Relaxed structures from a DFT study of perovskite BaZrO3; (111) film at +2% biaxial strain

They can include metastable forms, forms that only their symmetry keeps from distorting, and reference structures, such as a clean host or a free molecule. Many lattices were held, and may come from another functional. Learned potentials proposed many of the starting structures, and made any amorphous part.

A crystal, started in the perovskite structure (BaZrO3), relaxed in PBEsol while clamped as a (111) film:
{"group": "C2/c", "cell": {"a": 10.122, "b": 6.027, "c": 5.89, "beta": 123.69}, "sites": [["Ba", "4e", 0, 0.25, 0.75], ["O", "4e", 0, 0.2259, 0.25], ["O", "8f", 0.2379, 0.4877, 0.2256], ["Zr", "4d", 0.25, 0.25, 0.5]]}

A crystal, started in the perovskite structure (BaZrO3), relaxed in r2SCAN+rVV10 while clamped as a (111) film:
{"group": "C2/c", "cell": {"a": 10.17, "b": 6.05, "c": 5.917, "beta": 123.74}, "sites": [["Ba", "4e", 0, 0.2499, 0.75], ["O", "4e", 0, 0.2398, 0.25], ["O", "8f", 0.2449, 0.4954, 0.2403], ["Zr", "4d", 0.25, 0.25, 0.5]]}

A crystal, started in the perovskite structure (BaZrO3), relaxed in LDA while clamped as a (111) film:
{"group": "C2/c", "cell": {"a": 10.034, "b": 5.98, "c": 5.841, "beta": 123.63}, "sites": [["Ba", "4e", 0, 0.25, 0.75], ["O", "4e", 0, 0.2207, 0.25], ["O", "8f", 0.2353, 0.4854, 0.2207], ["Zr", "4d", 0.25, 0.25, 0.5]]}
